Relaxed structures from a DFT study of AlHMe2 adsorbed on β-Si3N4(0001) with 6.0 NH2 and 6.0 NH per nm²

They can include metastable forms and reference structures, such as a clean host or a free molecule. Learned potentials proposed many of the starting structures, and made any amorphous part.

A slab (AlC2H52N69Si45), relaxed in r2SCAN+rVV10 with the first 60 atoms held:
169
Lattice="13.1581 0 0 -6.5791 11.3953 0 0 0 30" pbc="T T F"
H 10.907 0.976 5
H 6.859 1.361 5
H 1.971 1.461 5
H 4.328 4.775 5
H 0.28 5.159 5
H 8.55 5.26 5
H -2.251 8.573 5
H 6.859 8.957 5
H 1.971 9.058 5
H 4.546 1.866 5.36
H -0.657 2.727 5.36
H 9.268 3.005 5.359
H -2.033 5.664 5.36
H 5.922 6.525 5.36
H 2.689 6.803 5.359
H 4.546 9.463 5.36
H -0.657 10.323 5.36
H -3.89 10.602 5.359
N 8.772 0 6.197
Si 10.487 0.212 6.197
Si 7.731 1.379 6.197
Si 1.52 2.207 6.197
N -0.203 2.392 6.197
N 4.609 2.426 6.197
N 8.752 2.779 6.197
N 2.193 3.798 6.197
Si 3.908 4.011 6.197
Si 1.152 5.177 6.197
Si 8.099 6.006 6.197
N -1.97 6.225 6.197
N 6.376 6.191 6.197
N 2.173 6.577 6.197
N -4.386 7.597 6.197
Si -2.672 7.809 6.197
Si 7.731 8.975 6.197
Si 1.52 9.804 6.197
N -0.203 9.989 6.197
N 4.609 10.023 6.197
N -4.406 10.375 6.197
N 4.386 0 7.649
N 10.985 1.02 7.649
N 1.97 1.372 7.649
N 6.782 1.406 7.649
Si 5.059 1.591 7.649
Si -1.152 2.42 7.649
Si 9.251 3.586 7.649
N -2.193 3.799 7.649
N 4.406 4.818 7.649
N 0.203 5.205 7.649
N 8.549 5.171 7.649
Si -1.52 5.389 7.649
Si 5.427 6.218 7.649
Si 2.672 7.384 7.649
N 4.386 7.597 7.649
N -2.173 8.617 7.649
N 1.97 8.969 7.649
N 6.782 9.003 7.649
Si 5.059 9.188 7.649
Si -1.152 10.017 7.649
Si -3.908 11.183 7.649
N 8.773 0.001 9.126
Si 10.492 0.201 9.104
Si 7.739 1.389 9.102
Si 1.507 2.211 9.093
N -0.219 2.387 9.098
N 4.612 2.414 9.1
N 8.759 2.793 9.096
N 2.191 3.799 9.125
Si 3.91 4.005 9.103
Si 1.158 5.192 9.107
Si 8.084 6.006 9.103
N -1.959 6.208 9.098
N 6.359 6.189 9.096
N 2.18 6.592 9.094
N -4.386 7.596 9.129
Si -2.665 7.793 9.101
Si 7.737 8.985 9.101
Si 1.509 9.805 9.101
N -0.217 9.987 9.093
N 4.618 10.012 9.094
N -4.399 10.387 9.093
N 1.966 1.378 10.546
Si -3.904 11.193 10.547
N 10.982 1.003 10.56
N 6.797 1.407 10.559
Si 5.077 1.583 10.553
Si -1.166 2.402 10.558
Si 9.248 3.606 10.556
N 4.393 4.814 10.554
N 0.223 5.215 10.564
N 8.534 5.177 10.556
Si -1.493 5.384 10.563
Si 5.412 6.209 10.558
Si 2.669 7.402 10.556
N 4.388 7.603 10.648
N -2.171 8.598 10.554
N 1.954 8.977 10.555
N 6.795 9.024 10.556
Si 5.074 9.189 10.558
Si -1.16 9.998 10.551
N -2.188 11.389 10.645
N -2.189 3.796 10.657
N -0.151 2.384 11.94
N 4.572 2.465 11.927
N 8.745 2.735 11.94
N 6.422 6.217 11.937
N -2.014 6.252 11.94
N 2.168 6.535 11.933
N -0.156 10.007 11.934
N 4.567 10.057 11.94
N -4.391 10.319 11.942
Si 10.477 0.231 12.032
Si 7.734 1.363 12.016
Si 1.541 2.243 11.978
Si 3.906 4.038 12.032
Si 8.117 6.009 12.021
Si -2.681 7.819 12.016
Si 7.719 8.956 12.02
Si 1.54 9.798 12.024
Si 1.143 5.176 12.05
N 2.199 3.804 12.17
N -4.385 7.601 12.175
N 2.188 11.39 12.178
H 9.505 2.682 12.619
H -2.429 5.622 12.626
H 6.079 6.883 12.628
H 4.17 9.421 12.631
H -3.601 10.201 12.58
H -0.531 2.962 12.684
H 2.888 6.537 12.652
H -0.55 10.605 12.654
H 4.859 1.998 12.778
H 1.713 0.337 13.236
N 10.868 1.135 13.442
N 1.964 1.314 13.443
N 4.356 4.893 13.446
N 8.69 5.191 13.428
N -2.25 8.733 13.424
N 6.723 8.897 13.425
N 2.088 8.977 13.435
H 2.98 1.295 13.525
N 6.753 1.37 13.462
N 0.24 5.184 13.489
H 8.41 4.233 13.575
H 5.321 5.141 13.595
H -0.548 5.796 13.618
H 1.76 8.041 13.622
H -1.264 8.858 13.604
H 6.058 9.648 13.551
H 11.812 1.375 13.708
H 6.5 2.285 13.815
H 7.168 0.843 14.22
H 0.293 4.441 14.173
H 10.321 0.912 14.261
H 3.883 4.629 14.3
H 8.649 5.726 14.284
H -2.729 8.436 14.263
H 7.224 8.726 14.287
H 2.141 9.53 14.278
H -0.079 2.631 14.934
Al 1.283 1.807 15.262
H 6.682 10.918 15.622
H 3.719 2.655 15.708
H 2.573 3.998 15.797
C 2.712 2.939 16.039
H -4.764 10.769 16.008
C 0.949 0.041 16.088
H 2.725 2.877 17.132
H 0.715 0.121 17.154

A slab (AlC2H52N69Si45), relaxed in r2SCAN+rVV10 with the first 60 atoms held:
169
Lattice="13.1581 0 0 -6.5791 11.3953 0 0 0 30" pbc="T T F"
H 10.907 0.976 5
H 6.859 1.361 5
H 1.971 1.461 5
H 4.328 4.775 5
H 0.28 5.159 5
H 8.55 5.26 5
H -2.251 8.573 5
H 6.859 8.957 5
H 1.971 9.058 5
H 4.546 1.866 5.36
H -0.657 2.727 5.36
H 9.268 3.005 5.359
H -2.033 5.664 5.36
H 5.922 6.525 5.36
H 2.689 6.803 5.359
H 4.546 9.463 5.36
H -0.657 10.323 5.36
H -3.89 10.602 5.359
N 8.772 0 6.197
Si 10.487 0.212 6.197
Si 7.731 1.379 6.197
Si 1.52 2.207 6.197
N -0.203 2.392 6.197
N 4.609 2.426 6.197
N 8.752 2.779 6.197
N 2.193 3.798 6.197
Si 3.908 4.011 6.197
Si 1.152 5.177 6.197
Si 8.099 6.006 6.197
N -1.97 6.225 6.197
N 6.376 6.191 6.197
N 2.173 6.577 6.197
N -4.386 7.597 6.197
Si -2.672 7.809 6.197
Si 7.731 8.975 6.197
Si 1.52 9.804 6.197
N -0.203 9.989 6.197
N 4.609 10.023 6.197
N -4.406 10.375 6.197
N 4.386 0 7.649
N 10.985 1.02 7.649
N 1.97 1.372 7.649
N 6.782 1.406 7.649
Si 5.059 1.591 7.649
Si -1.152 2.42 7.649
Si 9.251 3.586 7.649
N -2.193 3.799 7.649
N 4.406 4.818 7.649
N 0.203 5.205 7.649
N 8.549 5.171 7.649
Si -1.52 5.389 7.649
Si 5.427 6.218 7.649
Si 2.672 7.384 7.649
N 4.386 7.597 7.649
N -2.173 8.617 7.649
N 1.97 8.969 7.649
N 6.782 9.003 7.649
Si 5.059 9.188 7.649
Si -1.152 10.017 7.649
Si -3.908 11.183 7.649
N 8.771 0.001 9.129
Si 10.491 0.202 9.102
Si 7.738 1.392 9.102
Si 1.507 2.208 9.103
N -0.218 2.39 9.094
N 4.618 2.413 9.097
N 8.76 2.793 9.095
N 2.193 3.798 9.126
Si 3.912 3.998 9.102
Si 1.158 5.186 9.101
Si 8.092 6.006 9.103
N -1.96 6.211 9.094
N 6.363 6.194 9.1
N 2.179 6.589 9.093
N -4.385 7.599 9.125
Si -2.662 7.797 9.107
Si 7.74 8.985 9.093
Si 1.502 9.807 9.101
N -0.223 9.988 9.098
N 4.616 10.011 9.093
N -4.403 10.391 9.098
N 6.789 9.003 10.546
Si 5.067 9.179 10.547
N 10.996 0.998 10.556
N 1.957 1.383 10.56
N 6.796 1.416 10.556
Si 5.077 1.583 10.556
Si -1.159 2.406 10.558
Si 9.25 3.604 10.557
N -2.189 3.794 10.648
N 4.399 4.805 10.559
N 0.218 5.215 10.555
N 8.551 5.184 10.554
Si -1.503 5.384 10.556
Si 5.412 6.207 10.552
Si 2.66 7.401 10.551
N 4.378 7.596 10.645
N -2.174 8.594 10.564
N 1.953 8.976 10.553
Si -1.17 9.996 10.563
Si -3.916 11.204 10.558
N -2.197 11.393 10.657
N -0.153 2.412 11.94
N 4.575 2.454 11.94
N 8.753 2.724 11.936
N 6.427 6.203 11.927
N -2.004 6.251 11.933
N 2.165 6.526 11.934
N -0.158 10.013 11.94
N 4.554 10.038 11.942
N -4.439 10.334 11.94
Si 10.477 0.232 12.021
Si 7.725 1.36 12.02
Si 1.54 2.206 12.032
Si 3.892 4.016 12.016
Si 1.136 5.162 12.024
Si 8.123 5.992 12.031
Si -2.668 7.818 12.05
Si 7.751 8.939 11.979
Si 1.533 9.807 12.016
N 2.191 3.805 12.178
N 8.773 7.588 12.17
N 2.196 11.392 12.175
H 4.148 1.823 12.619
H 9.502 2.688 12.627
H -0.505 3.072 12.631
H 4.057 9.413 12.581
H -0.495 10.688 12.625
H -2.363 5.626 12.651
H 2.88 6.569 12.654
H -3.749 10.374 12.684
H 5.879 6.185 12.778
H 6.017 9.742 13.242
N 10.923 1.123 13.426
N 6.73 1.274 13.428
N 2.129 1.417 13.443
N 0.151 5.098 13.435
N 8.639 5.173 13.444
N 2.109 8.976 13.424
N 6.738 9.035 13.445
N 4.389 4.862 13.462
H 6.212 8.165 13.527
N -2.212 8.601 13.487
H 11.906 1.321 13.554
H 6.039 1.995 13.574
H 8.373 4.212 13.589
H -0.496 5.85 13.622
H 1.725 8.06 13.604
H -1.289 8.976 13.619
H 1.867 0.479 13.711
H 5.307 4.621 13.816
H 3.724 4.768 14.219
H -2.881 8.914 14.177
H 10.521 0.776 14.287
H 7.213 1.042 14.284
H 2.211 2.003 14.26
H 0.603 4.776 14.278
H 8.646 5.711 14.299
H 2.093 9.54 14.263
H -4.283 10.192 14.938
Al 7.509 9.375 15.265
H 12.617 0.082 15.673
H 7.103 6.829 15.717
H 8.835 7.19 15.723
C 7.851 7.574 16.015
H 5.111 10.02 16.025
C 6.105 10.477 16.116
H 7.844 7.589 17.11
H 6.282 10.622 17.186

A slab (AlC2H52N69Si45), relaxed in r2SCAN+rVV10 with the first 60 atoms held:
169
Lattice="13.1581 0 0 -6.5791 11.3953 0 0 0 30" pbc="T T F"
H 10.907 0.976 5
H 6.859 1.361 5
H 1.971 1.461 5
H 4.328 4.775 5
H 0.28 5.159 5
H 8.55 5.26 5
H -2.251 8.573 5
H 6.859 8.957 5
H 1.971 9.058 5
H 4.546 1.866 5.36
H -0.657 2.727 5.36
H 9.268 3.005 5.359
H -2.033 5.664 5.36
H 5.922 6.525 5.36
H 2.689 6.803 5.359
H 4.546 9.463 5.36
H -0.657 10.323 5.36
H -3.89 10.602 5.359
N 8.772 0 6.197
Si 10.487 0.212 6.197
Si 7.731 1.379 6.197
Si 1.52 2.207 6.197
N -0.203 2.392 6.197
N 4.609 2.426 6.197
N 8.752 2.779 6.197
N 2.193 3.798 6.197
Si 3.908 4.011 6.197
Si 1.152 5.177 6.197
Si 8.099 6.006 6.197
N -1.97 6.225 6.197
N 6.376 6.191 6.197
N 2.173 6.577 6.197
N -4.386 7.597 6.197
Si -2.672 7.809 6.197
Si 7.731 8.975 6.197
Si 1.52 9.804 6.197
N -0.203 9.989 6.197
N 4.609 10.023 6.197
N -4.406 10.375 6.197
N 4.386 0 7.649
N 10.985 1.02 7.649
N 1.97 1.372 7.649
N 6.782 1.406 7.649
Si 5.059 1.591 7.649
Si -1.152 2.42 7.649
Si 9.251 3.586 7.649
N -2.193 3.799 7.649
N 4.406 4.818 7.649
N 0.203 5.205 7.649
N 8.549 5.171 7.649
Si -1.52 5.389 7.649
Si 5.427 6.218 7.649
Si 2.672 7.384 7.649
N 4.386 7.597 7.649
N -2.173 8.617 7.649
N 1.97 8.969 7.649
N 6.782 9.003 7.649
Si 5.059 9.188 7.649
Si -1.152 10.017 7.649
Si -3.908 11.183 7.649
N 8.774 0 9.127
Si 10.495 0.201 9.103
Si 7.74 1.389 9.103
Si 1.506 2.212 9.091
N -0.219 2.388 9.1
N 4.612 2.413 9.1
N 8.76 2.793 9.097
N 2.191 3.799 9.117
Si 3.91 4.005 9.101
Si 1.159 5.191 9.102
Si 8.085 6.006 9.103
N -1.963 6.209 9.097
N 6.361 6.192 9.095
N 2.18 6.593 9.096
N -4.387 7.597 9.129
Si -2.666 7.795 9.101
Si 7.736 8.984 9.102
Si 1.508 9.805 9.102
N -0.217 9.988 9.094
N 4.618 10.011 9.095
N -4.399 10.387 9.092
N 1.965 1.377 10.542
N 4.396 4.816 10.548
Si -3.907 11.192 10.549
N 10.988 1.002 10.56
N 6.798 1.406 10.56
Si 5.078 1.583 10.553
Si -1.161 2.402 10.566
Si 9.25 3.605 10.558
N 0.218 5.217 10.555
N 8.537 5.178 10.557
Si -1.499 5.386 10.561
Si 5.415 6.208 10.557
Si 2.667 7.402 10.559
N -2.172 8.598 10.555
N 1.951 8.975 10.556
N 6.795 9.02 10.557
Si 5.074 9.187 10.559
Si -1.162 9.998 10.553
N -2.19 11.389 10.647
N -2.187 3.796 10.659
N 4.387 7.601 10.651
N 4.58 2.467 11.929
N 8.747 2.734 11.941
N 6.421 6.207 11.939
N -2 6.255 11.944
N 2.163 6.539 11.944
N -0.158 10.007 11.937
N 4.564 10.054 11.941
N -4.401 10.324 11.941
Si 10.472 0.228 12.026
Si 7.734 1.365 12.018
Si 1.546 2.249 11.97
N -0.148 2.395 11.956
Si 3.911 4.039 12.024
Si 1.143 5.171 12.023
Si 8.118 6.007 12.023
Si -2.679 7.819 12.021
Si 7.72 8.958 12.022
Si 1.538 9.799 12.024
N 2.205 3.811 12.12
N -4.386 7.599 12.177
N 2.186 11.389 12.175
H 9.505 2.682 12.622
H -0.478 3.084 12.636
H -2.395 5.624 12.64
H 2.908 6.502 12.639
H 6.07 6.861 12.636
H 4.16 9.419 12.628
H -3.624 10.227 12.598
H -0.553 10.607 12.654
H 4.885 2.014 12.782
H 1.61 0.427 13.387
N 10.882 1.141 13.424
H 3.024 1.179 13.366
N 2.023 1.362 13.447
N 0.179 5.038 13.439
N 8.691 5.19 13.43
N -2.253 8.735 13.427
N 6.727 8.898 13.431
N 2.094 8.983 13.436
N 6.756 1.369 13.464
N 4.316 4.888 13.455
H 11.849 1.358 13.612
H 8.413 4.233 13.583
H 1.789 8.038 13.609
H -1.27 8.874 13.612
H 6.057 9.638 13.575
H 5.276 5.117 13.657
H -0.476 5.772 13.662
H 6.508 2.279 13.832
H 7.149 0.821 14.217
H 10.41 0.877 14.277
H 3.792 4.601 14.275
H 0.689 4.716 14.256
H 8.666 5.727 14.285
H -2.739 8.455 14.268
H 7.212 8.668 14.287
H 2.121 9.531 14.283
H 2.24 3.63 15.249
Al 1.874 2.049 15.34
H -0.715 2.405 15.481
H -0.33 0.695 15.712
H 4.274 1.106 15.696
C 0.014 1.715 15.919
H -3.496 11.27 16.09
C 3.296 0.949 16.169
H -0.059 1.846 17.005
H 3.432 1.16 17.234

The free adsorbate (AlC2H7), relaxed in r2SCAN+rVV10:
10
AlC2H7
Al 0.501 0.312 -0.392
H 1.615 1.017 -1.282
C -1.007 1.373 0.239
H -0.687 2.034 1.053
H -1.832 0.771 0.625
H -1.403 2.03 -0.539
C 0.679 -1.582 0.026
H 0.102 -1.886 0.902
H 0.313 -2.184 -0.814
H 1.718 -1.883 0.181
